Relaxed point defects in LaBiOS2 (P4/nmm)

Each is one defect in a periodic cell, named by the atoms that it adds and removes. Nearby atoms may have rearranged, and its site needn't be the most stable one. Unless it was free, the lattice is the bulk crystal's, which may come from another functional.

One interstitial Bi atom (Bi17La16O16S32, charge +4, atomic moments summing to 0.7 μB), loosely relaxed in r2SCAN+rVV10:
81
Lattice="8.062 8.062 0 -8.062 8.062 0 0 0 13.9766" pbc="T T T"
La 0.902 0.912 1.007
La -2.922 8.983 1.033
La 0.943 5.017 1.063
La 5.065 9.035 1.149
La 0.987 13.043 1.147
La -2.952 13.079 1.059
La -3.002 4.983 1.156
La 0.987 9.039 1.153
S -1.006 7.002 2.6
S 3.026 11.015 2.596
S -1.114 11.054 2.633
S -1.009 15.069 2.589
S -0.879 2.968 2.656
S 3.023 6.61 2.888
S -5.054 7.187 2.853
S 3.028 4.538 3.17
Bi -5.105 9.666 3.706
Bi -1.021 3.013 5.134
Bi -1.121 7.084 5.072
Bi 3.012 10.988 5.073
Bi -1.055 11.075 5.119
Bi -0.966 15.153 5.064
S -2.975 5.042 5.376
S 1.129 9.008 5.354
S 5.139 9 5.364
S -3.136 9.152 5.393
S 1.11 12.991 5.376
S -6.924 9.094 5.497
Bi -5.069 6.723 5.558
Bi 2.938 7.149 5.558
S 0.823 5.233 5.746
S -2.686 13.114 5.687
Bi 3.029 3.741 5.99
S -5.128 6.982 8.45
S 2.94 11.054 8.406
S -1.051 2.991 8.482
S -1.118 7.033 8.491
S 2.939 7.041 8.492
S 7.003 7.067 8.514
S -1.105 11.041 8.499
S 2.924 3.034 8.634
Bi -2.984 4.975 8.765
Bi -7.059 9.027 8.81
Bi -2.955 9.032 8.807
Bi 1.051 9.084 8.762
Bi 5.082 9.065 8.76
Bi 1.048 13.01 8.762
Bi 0.93 5.078 8.889
Bi -2.884 13.128 8.865
S -3.046 4.996 11.238
S 1.036 9.04 11.237
S 5.015 9.041 11.235
S 1.045 13.047 11.236
S 1.011 5.013 11.346
S -7.034 9.031 11.268
S -3.04 9.03 11.265
S -3.025 13.063 11.322
La -1.022 15.06 12.549
La -1.037 2.994 12.579
La -5.035 6.995 12.641
La -0.998 7.004 12.568
La -0.982 11.05 12.579
La 3.024 7.031 12.654
La -5.037 11.049 12.659
La 3.025 11.041 12.671
O -1.055 4.996 13.846
O -0.975 9.026 13.829
O 7.018 9.024 13.811
O -0.96 13.057 13.833
O 0.987 2.969 13.886
O 3.024 5.002 13.907
O -3.009 6.997 13.869
O 0.993 7.044 13.891
O 5.056 7.041 13.883
O -3.005 11.029 13.888
O 1.001 11.038 13.907
O 5.048 11.04 13.911
O 0.992 15.052 13.851
O -5.037 9.029 13.97
O 3.026 9.017 13.969
O 3.027 13.075 13.952

One interstitial Bi atom (Bi17La16O16S32, charge +2, atomic moments summing to 0.7 μB), loosely relaxed in r2SCAN+rVV10:
81
Lattice="8.062 8.062 0 -8.062 8.062 0 0 0 13.9766" pbc="T T T"
La 1.003 1.007 0.692
La -3.046 5.038 1.204
La 0.983 5.034 1.187
La 5.016 5.04 1.204
La -3.055 9.069 1.193
La 0.985 9.069 1.232
La 5.019 9.07 1.184
La 0.983 13.105 1.188
S -1.047 7.04 2.643
S -1.047 11.098 2.643
S -1.018 3.001 2.748
S 3.007 7.029 2.653
S 7.043 7.076 2.747
S 3.009 11.11 2.653
S 2.839 2.882 2.822
S -5.223 7.195 2.822
Bi 0.823 1.007 3.691
Bi -0.987 7.078 5.13
Bi 2.958 7.06 5.14
Bi -0.987 11.062 5.13
Bi 2.958 11.079 5.14
Bi -1.117 3.018 5.353
Bi 3.177 3.189 5.4
Bi -4.886 6.89 5.4
Bi 6.944 7.06 5.351
S 1.145 9.07 5.433
S -2.827 5.017 5.459
S 1.161 5.005 5.502
S -2.806 9.07 5.452
S 5.126 9.07 5.513
S -2.826 13.123 5.459
S 1.162 13.134 5.502
S -6.34 9.07 6.148
S -0.865 2.999 8.537
S -4.873 7.006 8.542
S 3.151 7.035 8.477
S -0.879 7.071 8.467
S -4.873 11.135 8.542
S -0.879 11.068 8.466
S 3.15 11.105 8.476
S -0.866 15.141 8.536
Bi -3.06 5.024 8.79
Bi 0.966 5.081 8.776
Bi 5.003 5.052 8.79
Bi -3.033 9.071 8.762
Bi 0.952 9.071 8.801
Bi 4.939 9.071 8.788
Bi 0.965 13.058 8.776
Bi 0.931 1.008 8.969
S -3.042 5.032 11.281
S 5.021 5.044 11.281
S 0.988 5.069 11.265
S -3.016 9.07 11.251
S 0.981 9.07 11.291
S 4.985 9.069 11.274
S 0.987 13.07 11.265
S 0.977 1.007 11.422
La -1.088 3.081 12.602
La 3.066 3.089 12.594
La -4.996 6.988 12.594
La 6.973 6.995 12.602
La -1.022 7.063 12.697
La 2.991 7.063 12.699
La -1.021 11.074 12.699
La 2.991 11.076 12.699
O 0.99 3.099 13.795
O -4.98 9.069 13.783
O 6.959 9.069 13.807
O 0.99 15.04 13.795
O -1.046 5.036 13.948
O 5.016 7.039 13.947
O 5.016 11.101 13.947
O -1.045 13.102 13.948
O 3.013 5.034 13.954
O -3.053 7.044 13.955
O 0.983 7.053 13.956
O -1.036 9.069 13.96
O 3 9.07 13.959
O -3.053 11.095 13.956
O 0.983 11.087 13.958
O 3.013 13.106 13.954

O in place of one La atom (Bi16La15O17S32, charge +3), loosely relaxed in r2SCAN+rVV10:
80
Lattice="8.062 8.062 0 -8.062 8.062 0 0 0 13.9766" pbc="T T T"
O -4.962 5.025 0.003
O -0.921 5.053 0.039
O 2.989 5.109 0.049
O 5.099 7.158 0.008
O 1.016 11.139 -0.001
O -3.03 11.155 0.022
O -2.874 2.968 0.085
O 3.058 9.108 0.058
O -0.745 1.064 0.322
O 1.021 3.058 0.278
O 0.478 0.837 1.14
La -3.042 5.114 1.233
La 5.072 5.094 1.24
La -3.089 9.058 1.188
La 1.01 13.222 1.232
La 1.053 5.398 1.302
La 0.972 9.201 1.271
La 4.972 9.029 1.359
S 0.761 2.363 1.645
S 2.494 2.504 2.591
S -5.028 7.03 2.625
S -1.099 11.101 2.641
S -1.05 7.074 2.693
S 3.02 7.103 2.74
S 3.099 11.113 2.674
S 6.939 7.017 2.756
Bi -5.051 7.001 5.067
Bi -1.014 11.072 5.125
Bi -1.015 7.058 5.192
Bi 3.023 7.064 5.249
Bi 3.02 11.09 5.17
Bi -1.052 15.026 5.19
S 0.752 4.972 5.391
S 4.766 4.965 5.409
S 0.811 9.049 5.443
S -3.284 9.1 5.363
S 0.822 13.062 5.42
S -3.213 5.029 5.473
S 4.849 9.05 5.477
S 0.751 1.036 5.63
Bi 2.941 2.95 5.604
Bi -1.028 2.979 5.683
S -1.122 3.026 8.342
S 2.894 3.004 8.349
S -1.102 7.016 8.503
S 2.911 7.089 8.54
S -1.123 11.106 8.461
S 2.921 11.084 8.478
S -5.132 7.047 8.559
S 6.932 7.084 8.595
Bi -2.927 9.064 8.749
Bi -3.081 5.123 8.808
Bi 1.035 5.152 8.841
Bi 1.044 9.136 8.814
Bi -2.933 13.124 8.807
Bi 1.053 13.064 8.762
Bi -7.032 8.981 8.858
Bi 5.016 9.021 8.854
S -3.003 9.128 11.222
S 1.021 13.054 11.236
S 0.967 1.153 11.346
S -2.964 5.019 11.303
S 1.024 5.027 11.332
S 5.017 5.048 11.292
S 1.047 9.098 11.302
S 5.122 9.157 11.353
La -1.034 3.137 12.723
La -5.057 7.101 12.679
La -1.011 7.127 12.688
La 3.078 7.122 12.72
La -4.94 11.081 12.722
La -0.998 11.119 12.717
La -0.929 15.065 12.666
La 3.041 11.116 12.762
O 1.004 14.903 13.706
O -4.869 9.114 13.751
O -2.977 7.039 13.939
O 1.026 7.171 13.953
O -1.018 9.107 13.951
O -1.054 13.126 13.96

O in place of one La atom (Bi16La15O17S32, charge -1), loosely relaxed in r2SCAN+rVV10:
80
Lattice="8.062 8.062 0 -8.062 8.062 0 0 0 13.9766" pbc="T T T"
O -5.018 5.024 0.009
O 5.088 7.16 0.048
O 3.022 9.082 0.049
O -3.01 11.123 0.003
O 0.999 11.097 0.009
O 5.04 11.062 0.031
O -1.032 13.112 0.004
O -0.936 1.225 0.348
La 1.048 5.034 1.177
La -3.044 5.056 1.229
La -3.136 9.08 1.212
La 0.96 9.078 1.239
La 1.005 13.17 1.248
La 5.031 5.036 1.259
La 4.95 9.074 1.374
O -0.338 1.428 1.722
S -0.821 2.899 2.49
S 3.01 3.047 2.635
S -1.01 6.984 2.649
S -5.047 7.026 2.656
S 2.977 7.056 2.686
S -1.029 11.047 2.667
S 2.992 11.073 2.694
S -1.112 14.923 2.741
Bi 2.973 2.973 5.086
Bi -5.043 6.942 5.095
Bi -1.077 6.993 5.133
Bi -1.087 11.024 5.144
Bi 2.927 6.964 5.173
Bi 2.954 11.019 5.186
Bi -1.052 14.979 5.171
Bi -1.003 2.793 5.279
S -2.949 4.995 5.372
S 1.063 5.001 5.394
S -2.955 9.022 5.41
S 5.152 9.02 5.432
S 1.094 9.014 5.463
S -7.051 9.066 5.499
S 1.106 13.026 5.462
S -2.965 13.023 5.563
S -1.084 2.974 8.292
S 2.931 3.028 8.54
S -5.103 7.019 8.534
S -1.108 7.045 8.46
S 2.94 7.068 8.499
S 6.965 7.056 8.533
S -1.092 11.087 8.499
S 2.931 11.069 8.509
Bi -2.974 5.079 8.766
Bi 1.102 5.071 8.757
Bi 5.129 9.046 8.838
Bi -6.959 9.075 8.803
Bi -2.944 9.089 8.765
Bi 1.084 9.09 8.812
Bi -2.937 13.1 8.838
Bi 1.087 13.084 8.805
S 1.011 5.108 11.227
S -2.984 9.085 11.238
S 0.961 1.046 11.286
S -3.001 5.038 11.252
S 5.086 5.094 11.325
S 1.044 9.091 11.3
S 5.122 9.115 11.337
S 1.01 13.091 11.283
La 3.003 3.014 12.715
La -0.957 3.132 12.726
La -5.08 7.111 12.74
La -1.031 7.09 12.719
La 3.059 7.091 12.741
La -1.023 11.104 12.743
La 3.031 11.105 12.763
La -0.933 15.132 12.821
O 1.003 3.269 13.76
O -4.872 9.095 13.773
O 1.012 7.085 13.935
O 0.996 14.971 13.85
O -1.044 5.09 13.953
O 3.078 5.116 13.955
O -3.027 7.035 13.971
O -1.032 9.08 13.969

O in place of one La atom (Bi16La15O17S32, charge -3), loosely relaxed in r2SCAN+rVV10:
80
Lattice="8.062 8.062 0 -8.062 8.062 0 0 0 13.9766" pbc="T T T"
O 1.007 3.057 0.106
O -5.026 5.035 0.069
O -1.002 5.026 0.069
O 3.02 5.03 0.069
O -2.973 7.012 0.081
O 1.006 7.036 0.077
O 4.986 7.013 0.082
O -0.995 9.068 0.052
O 3.011 9.065 0.055
O -2.963 11.13 0.08
O 1.005 11.096 0.067
O 4.975 11.127 0.082
O -1.021 13.101 0.068
La -3.03 5.041 1.327
La 1.008 4.987 1.306
La -3.069 9.073 1.298
La 1.006 9.075 1.295
La 5.082 9.071 1.304
La -3.018 13.103 1.327
La 1.008 13.214 1.278
S -1.042 3.051 2.72
S 3.043 3.054 2.72
S -5.014 7.041 2.675
S -0.981 7.044 2.735
S 2.976 7.049 2.734
S 7.013 7.042 2.689
S -0.99 11.084 2.729
S 2.987 11.077 2.727
Bi -5.105 7.053 5.124
Bi 7.001 7.058 5.138
Bi -1.066 3 5.164
Bi 2.965 3.004 5.162
Bi -1.07 7.033 5.218
Bi 2.957 7.04 5.216
Bi -1.07 11.084 5.206
Bi 2.956 11.08 5.205
S -6.986 9.044 5.385
S -2.937 5.034 5.547
S 1.093 5.037 5.52
S -2.936 9.05 5.469
S 1.102 9.054 5.525
S 5.112 9.061 5.463
S -2.944 13.07 5.538
S 1.084 13.078 5.466
S -5.081 6.964 8.415
S -1.091 7.016 8.537
S 2.918 7.023 8.543
S 6.927 7.001 8.453
S -1.103 11.049 8.517
S 2.927 11.05 8.52
S -1.09 2.985 8.607
S 2.949 2.994 8.608
Bi -6.991 8.955 8.617
Bi -2.953 5.001 8.835
Bi -2.955 9.031 8.822
Bi 5.1 9.032 8.812
Bi -2.974 13.052 8.831
Bi 1.069 13.076 8.838
Bi 1.074 4.981 8.87
Bi 1.073 9.042 8.869
S -7.056 8.687 11.01
S -3.044 5.056 11.326
S 1.014 5.053 11.348
S -2.951 9.056 11.29
S 4.977 9.054 11.284
S 1.023 13.02 11.302
S -2.983 13.117 11.321
S 1.017 9.053 11.352
La -4.953 11.067 12.749
La -1.091 2.997 12.753
La -1.019 7.036 12.816
La 3.033 7.037 12.814
La -5.071 7.111 12.821
La 7.085 7.115 12.82
La -0.999 11.11 12.814
La 3.013 11.106 12.814
O 1.011 2.088 12.943
O -4.724 9.086 13.833
O 6.745 9.085 13.848
O 1.006 14.97 13.861

O in place of one La atom (Bi16La15O17S32, charge -2, atomic moments summing to 0.8 μB), loosely relaxed in r2SCAN+rVV10:
80
Lattice="8.062 8.062 0 -8.062 8.062 0 0 0 13.9766" pbc="T T T"
O -0.987 9.069 0.045
O 3.002 9.07 0.048
O -5.02 5.034 0.059
O -0.951 4.989 0.068
O 2.967 4.993 0.073
O -2.952 6.99 0.073
O 1.005 7.043 0.108
O 4.961 6.992 0.077
O -2.975 11.13 0.053
O 1.004 11.104 0.058
O 4.985 11.128 0.05
O -1.029 13.098 0.061
O 1.003 2.979 0.193
La -3.023 5.035 1.319
La 5.036 5.036 1.324
La -3.042 9.06 1.305
La 1.006 9.104 1.306
La 5.056 9.06 1.309
La 1.006 13.223 1.273
La 1.006 5.087 1.387
S -1.035 3.057 2.678
S 3.03 3.057 2.669
S -5.006 7.041 2.653
S 7.009 7.048 2.661
S -0.988 7.055 2.735
S 2.989 7.057 2.739
S -0.999 11.1 2.718
S 3 11.099 2.718
Bi -1.062 3.008 5.119
Bi 2.965 3.013 5.111
Bi -5.095 7.048 5.097
Bi 6.998 7.05 5.105
Bi -1.073 7.031 5.229
Bi 2.957 7.039 5.233
Bi -1.074 11.098 5.199
Bi 2.963 11.09 5.198
S -6.961 9.058 5.416
S 5.142 9.062 5.437
S -2.919 5.043 5.499
S 1.115 5.037 5.485
S -2.916 9.056 5.452
S 1.127 9.062 5.505
S -2.921 13.081 5.493
S 1.11 13.088 5.451
S 2.922 2.996 8.527
S -5.127 7.004 8.463
S -1.112 7.017 8.537
S 6.924 7.016 8.497
S -1.117 11.061 8.517
S 2.905 11.054 8.526
S -1.127 2.996 8.552
S 2.893 7.015 8.561
Bi -6.976 9.009 8.632
Bi -2.951 5.008 8.829
Bi -2.938 9.037 8.812
Bi 5.099 9.042 8.803
Bi -2.951 13.068 8.826
Bi 1.072 13.081 8.814
Bi 1.077 4.967 8.884
Bi 1.078 9.043 8.868
S -7.059 8.945 11.097
S -3.03 5.033 11.325
S -2.946 9.055 11.292
S 4.961 9.056 11.281
S -3.008 13.091 11.324
S 1.017 13.06 11.29
S 1.017 4.966 11.378
S 1.013 9.039 11.358
La -1.14 2.959 12.754
La -1.004 7.025 12.816
La 3.016 7.028 12.818
La -5.058 7.083 12.796
La 7.064 7.085 12.798
La -4.912 11.028 12.757
La -0.985 11.106 12.799
La 2.995 11.104 12.798
O 1.012 1.874 13.361
O -4.701 9.067 13.827
O 6.718 9.067 13.836
O 1.004 14.989 13.836

O in place of one Bi atom (Bi15La16O17S32, charge +1), loosely relaxed in r2SCAN+rVV10:
80
Lattice="8.062 8.062 0 -8.062 8.062 0 0 0 13.9766" pbc="T T T"
O -3.046 7.035 0.001
O 4.995 7.029 0.018
O 5.016 11.075 0.017
O -1.043 13.065 0.015
O 3.005 13.087 0.008
La 0.98 0.991 1.232
La 0.98 5.012 1.237
La -3.062 9.054 1.234
La 0.978 9.05 1.249
La -3.04 5.027 1.28
La 4.998 5.006 1.265
La 5.012 9.051 1.258
La 0.982 13.082 1.255
S 2.988 3.001 2.649
S -1.023 3.011 2.682
S -5.073 7.045 2.67
S 2.994 7.035 2.679
S 7.025 7.045 2.693
S -1.03 7.053 2.661
S -1.036 11.073 2.678
S 2.991 11.067 2.656
Bi -1.038 3.027 5.202
Bi 2.949 3.004 5.155
Bi -5.114 7.101 5.191
Bi -1.068 7.068 5.161
Bi 2.972 7.061 5.18
Bi 7.017 7.08 5.177
Bi -1.064 11.1 5.182
Bi 2.968 11.095 5.152
S -2.877 5.058 5.444
S 1.151 5.061 5.45
S -6.91 9.105 5.502
S -2.88 9.09 5.462
S 1.154 9.087 5.458
S 5.192 9.083 5.494
S -2.867 13.136 5.464
S 1.157 13.112 5.479
S -0.933 3.141 8.471
S 3.209 3.216 8.486
S -4.892 7.062 8.463
S -0.891 7.132 8.512
S 3.219 7.138 8.52
S -0.814 11.138 8.523
S 3.142 11.165 8.474
Bi -2.989 5.059 8.749
Bi 0.916 4.968 8.776
Bi 4.999 5.048 8.806
Bi -3.177 9.046 8.79
Bi 0.962 9.094 8.784
Bi 5.021 9.167 8.778
Bi 1.07 13.147 8.808
S -0.66 15.444 9.23
O 0.452 0.552 9.564
S 0.84 0.849 11.175
S -3.04 5.025 11.277
S 0.971 5.015 11.281
S 5.002 5.008 11.314
S -3.077 9.043 11.289
S 0.999 9.077 11.288
S 5.048 9.077 11.288
S 1.024 13.084 11.309
La -1.064 3.028 12.723
La 3.013 3.027 12.696
La -5.042 7.004 12.718
La -1.035 7.039 12.712
La 2.992 7.037 12.72
La 6.993 6.999 12.737
La -1.035 11.06 12.719
La 3.003 11.072 12.738
O 0.976 2.983 13.911
O -5.093 9.046 13.9
O -1.037 5.026 13.973
O 2.989 5.012 13.965
O 0.982 7.033 13.966
O 7.022 9.043 13.957
O -1.04 9.054 13.965
O 2.999 9.052 13.968
O -3.064 11.063 13.964
O 0.983 11.068 13.973
O 0.974 15.095 13.951

O in place of one Bi atom (Bi15La16O17S32, charge -1, atomic moments summing to 1.4 μB), loosely relaxed in r2SCAN+rVV10:
80
Lattice="8.062 8.062 0 -8.062 8.062 0 0 0 13.9766" pbc="T T T"
O -1.014 5.05 0.023
O 3.032 5.049 0.026
O -3.012 7.046 0.024
O 5.028 7.044 0.021
O -3.013 11.091 0.025
O 5.029 11.092 0.022
O -1.014 13.087 0.021
O 3.033 13.087 0.024
La -7.053 9.066 1.247
La 1.008 9.068 1.232
La -3.022 5.037 1.306
La 1.008 5.034 1.262
La -3.029 9.068 1.258
La 5.044 9.068 1.253
La -3.022 13.099 1.306
La 1.008 13.103 1.255
S -1.012 3.016 2.675
S 3.012 3.02 2.671
S -5.051 7.053 2.669
S -1.007 7.065 2.682
S 3.006 7.066 2.683
S 7.052 7.056 2.674
S -1.005 11.071 2.68
S 3.004 11.07 2.681
Bi -1.076 3.011 5.209
Bi 2.918 2.996 5.209
Bi -1.1 7.047 5.2
Bi 2.946 7.048 5.201
Bi -5.143 7.075 5.21
Bi 6.988 7.06 5.21
Bi -1.1 11.085 5.198
Bi 2.946 11.084 5.198
S -2.919 5.035 5.401
S 1.103 5.04 5.411
S -6.968 9.068 5.407
S -2.932 9.066 5.41
S 1.115 9.066 5.444
S 5.144 9.066 5.419
S -2.916 13.099 5.402
S 1.104 13.092 5.41
S -1.081 3.067 8.436
S 3.014 3.12 8.419
S -5.065 6.967 8.422
S 6.999 7.02 8.443
S -1.142 7.094 8.5
S 2.935 7.067 8.511
S -1.139 11.038 8.499
S 2.934 11.063 8.509
Bi -3 5.065 8.746
Bi -2.988 13.086 8.745
Bi 1.089 4.908 8.761
Bi -3.092 9.068 8.763
Bi 1.082 9.069 8.785
Bi 5.267 9.069 8.757
Bi 1.087 13.229 8.758
O 0.986 1.16 9.635
S -7.045 9.053 11.137
S -3.017 5.044 11.297
S 1.025 4.952 11.29
S -3.099 9.07 11.292
S 1.019 9.068 11.305
S 5.148 9.071 11.286
S -3.018 13.093 11.296
S 1.026 13.179 11.289
La -4.984 6.998 12.748
La 3.026 7.049 12.71
La -1.009 7.051 12.711
La -1.011 11.084 12.71
La 3.028 11.085 12.709
La -1.058 15.061 12.747
La -1.053 3.073 12.752
La 3.073 3.073 12.754
O -0.994 1.006 13.932
O 1.007 3.014 13.94
O -7.055 7.065 13.922
O -5.051 9.068 13.925
O 1.008 7.045 13.962
O -1.015 9.068 13.961
O 3.033 9.068 13.96
O 1.008 11.091 13.96

O in place of one Bi atom (Bi15La16O17S32, charge -3), loosely relaxed in r2SCAN+rVV10:
80
Lattice="8.062 8.062 0 -8.062 8.062 0 0 0 13.9766" pbc="T T T"
O -1.002 1.008 0.034
O 1 3.021 0.04
O -5.052 9.07 0.041
O 1.001 15.12 0.039
La -3.026 5.038 1.242
La 5.036 5.041 1.242
La 1.003 9.07 1.219
La 5.037 9.07 1.249
La 1.004 1.008 1.307
La 1.003 5.043 1.251
La -3.027 9.071 1.25
La 1.003 13.097 1.251
S -1.044 3.051 2.693
S 3.051 3.063 2.678
S -5.012 7.015 2.678
S 7.018 7.026 2.693
S -1.009 7.062 2.685
S 3.008 7.064 2.685
S -1.009 11.078 2.686
S 3.008 11.075 2.685
S -6.977 9.07 5.149
Bi -1.079 3.02 5.232
Bi 2.92 3.003 5.212
Bi -5.142 7.075 5.212
Bi -1.096 7.054 5.213
Bi 2.954 7.052 5.213
Bi 6.983 7.056 5.231
Bi -1.097 11.085 5.214
Bi 2.953 11.086 5.213
S -2.917 5.046 5.431
S 1.099 5.04 5.426
S -2.935 9.069 5.426
S 1.123 9.069 5.447
S 5.137 9.069 5.443
S -2.916 13.094 5.432
S 1.099 13.099 5.427
S -1.042 3.074 8.416
S 3.069 3.089 8.387
S -4.998 6.987 8.392
S -1.037 15.064 8.42
S -1.022 7.061 8.474
S 3.014 7.064 8.481
S -1.023 11.068 8.473
S 3.016 11.064 8.48
Bi -3.006 5.038 8.729
Bi -3.005 13.099 8.728
Bi 1.024 4.867 8.783
Bi -3.231 9.074 8.779
Bi 1.024 9.07 8.771
Bi 5.267 9.073 8.787
Bi 1.023 13.272 8.783
O -7.013 9.082 9.771
S 0.999 1.01 11.346
S -3.029 5.043 11.284
S 1.01 5.014 11.297
S 5.034 5.036 11.284
S -3.08 9.069 11.291
S 1.007 9.069 11.292
S 5.08 9.07 11.297
S 1.01 13.127 11.297
La -0.991 3.007 12.71
La 2.996 3.008 12.717
La -1.025 7.045 12.7
La 3.029 7.045 12.702
La -5.066 7.071 12.717
La 7.071 7.071 12.71
La -1.024 11.094 12.699
La 3.029 11.094 12.701
O -1.009 5.045 13.972
O 3.015 5.046 13.973
O -3.027 7.059 13.969
O 1.001 7.054 13.952
O 5.034 7.059 13.97
O -1.017 9.07 13.953
O 3.023 9.07 13.955
O -3.026 11.082 13.969
O 1.001 11.085 13.953
O 5.033 11.082 13.97
O -1.008 13.095 13.971
O 3.015 13.094 13.972

O in place of one Bi atom (Bi15La16O17S32, charge -2, atomic moments summing to 0.7 μB), loosely relaxed in r2SCAN+rVV10:
80
Lattice="8.062 8.062 0 -8.062 8.062 0 0 0 13.9766" pbc="T T T"
O -5.031 5.035 0.005
O -1.007 5.035 0.004
O 3.027 5.035 0.003
O -3.009 7.048 0.008
O 5.024 7.048 0.01
O -5.034 9.063 0.009
O 7.05 9.065 0.025
O -3.011 11.08 0.005
O 5.031 11.085 0.009
O -1.007 13.093 0.005
La 1.013 5.026 1.245
La 1.01 9.067 1.223
La 1.009 13.107 1.237
La -3.02 5.036 1.268
La -7.051 9.064 1.275
La -3.017 9.068 1.255
La 5.035 9.064 1.259
La -3.024 13.094 1.263
S -1.023 3.03 2.682
S 3.029 3.033 2.679
S -5.036 7.038 2.682
S 7.039 7.039 2.685
S -1.005 7.058 2.681
S 3.008 7.058 2.684
S -1.005 11.078 2.681
S 3.005 11.077 2.682
Bi -1.075 3.016 5.214
Bi 2.917 3 5.215
Bi -5.148 7.079 5.217
Bi -1.098 7.051 5.2
Bi 2.942 7.051 5.201
Bi 6.991 7.062 5.217
Bi -1.097 11.086 5.198
Bi 2.942 11.084 5.198
S -6.98 9.071 5.339
S -2.931 5.044 5.399
S 1.097 5.043 5.411
S -2.94 9.069 5.406
S 1.111 9.068 5.435
S 5.137 9.069 5.422
S -2.926 13.097 5.407
S 1.098 13.094 5.417
S -1.08 3.109 8.398
S 3.03 3.12 8.387
S -5.074 6.996 8.422
S -1.046 15.07 8.427
S -1.137 7.099 8.476
S 2.954 7.078 8.49
S -1.131 11.04 8.478
S 2.949 11.06 8.491
Bi -3.008 5.08 8.737
Bi -2.988 13.086 8.735
Bi 1.091 4.881 8.771
Bi -3.112 9.072 8.779
Bi 1.096 9.066 8.778
Bi 5.327 9.075 8.779
Bi 1.085 13.251 8.775
O 0.87 1.168 9.773
S -3.011 5.04 11.288
S 1.027 4.965 11.294
S -7.07 9.03 11.31
S -3.037 9.068 11.3
S 1.026 9.066 11.297
S 5.1 9.072 11.293
S -3.019 13.089 11.288
S 1.029 13.151 11.296
La -1.028 3.02 12.736
La -5.005 7.041 12.726
La -1.006 7.041 12.703
La 3.03 7.04 12.702
La 7.03 7.047 12.721
La -5.017 11.08 12.722
La -1.011 11.09 12.701
La 3.032 11.09 12.702
O 1.009 3.002 13.967
O 1.01 7.043 13.958
O -7.052 7.072 13.951
O -1.005 9.065 13.957
O 3.029 9.067 13.958
O 1.011 11.089 13.956

S in place of one La atom (Bi16La15O16S33, charge +1), loosely relaxed in r2SCAN+rVV10:
80
Lattice="8.062 8.062 0 -8.062 8.062 0 0 0 13.9766" pbc="T T T"
O -2.927 2.948 0.001
O 1.026 7.041 0.052
O -7.044 7.297 0.053
O -1.013 9.064 0.08
O 3.067 9.064 0.085
O 1.026 11.087 0.061
S -7.041 8.988 0.503
La -3.007 5.035 1.252
La 1.025 4.967 1.284
La -3.026 9.065 1.328
La 1.027 9.057 1.331
La 5.083 9.066 1.326
La -3.002 13.098 1.252
La 1.024 13.125 1.309
S -4.966 7.005 2.65
S -4.958 11.123 2.649
S -1.042 3.059 2.658
S -0.998 7.044 2.665
S 3.061 7.039 2.671
S -0.993 11.085 2.666
S 3.056 11.09 2.674
S -1.035 15.068 2.659
Bi -0.95 3.016 5.127
Bi -4.992 7.062 5.12
Bi -4.99 11.076 5.118
Bi -0.95 15.121 5.131
Bi 3.093 7.043 5.184
Bi -0.962 7.051 5.177
Bi -0.962 11.084 5.181
Bi 3.093 11.093 5.188
S 0.892 1.002 5.429
S 0.882 5.053 5.47
S -3.15 9.067 5.475
S 0.862 9.068 5.467
S 4.914 9.069 5.492
S 0.882 13.084 5.476
S -3.156 5.026 5.562
S 4.904 5.046 5.566
S 2.893 3.044 8.548
S -5.167 7.021 8.548
S -1.156 7.06 8.542
S 2.88 7.053 8.547
S -1.159 11.072 8.542
S 2.882 11.081 8.549
S -1.141 3.02 8.577
S 6.917 7.048 8.583
Bi -6.992 9.062 8.699
Bi -2.964 5.036 8.79
Bi 1.07 5.039 8.801
Bi -2.977 9.067 8.818
Bi 1.065 9.066 8.828
Bi 5.12 9.065 8.835
Bi -2.97 13.092 8.791
Bi 1.069 13.093 8.806
S -7.046 9.051 11.188
S -3.01 5.033 11.32
S 1.024 5.071 11.324
S -3.029 9.065 11.338
S 1.025 9.069 11.344
S -3.016 13.089 11.321
S 1.024 13.068 11.335
S 5.076 9.067 11.355
La -0.981 3.089 12.628
La 3.027 3.087 12.632
La -4.999 6.976 12.6
La -1.017 15.037 12.595
La -0.982 7.078 12.77
La 3.031 7.078 12.772
La -0.986 11.049 12.775
La 3.034 11.05 12.778
O -0.51 0.995 13.828
O -5.513 9.053 13.83
O 1.022 2.853 13.973
O -0.975 5.025 13.964
O 3.027 5.023 13.965
O -5.058 5.064 13.961
O -3.093 7.127 13.961
O 5.144 7.123 13.964
O -3.085 11.004 13.973
O -0.953 13.123 13.958
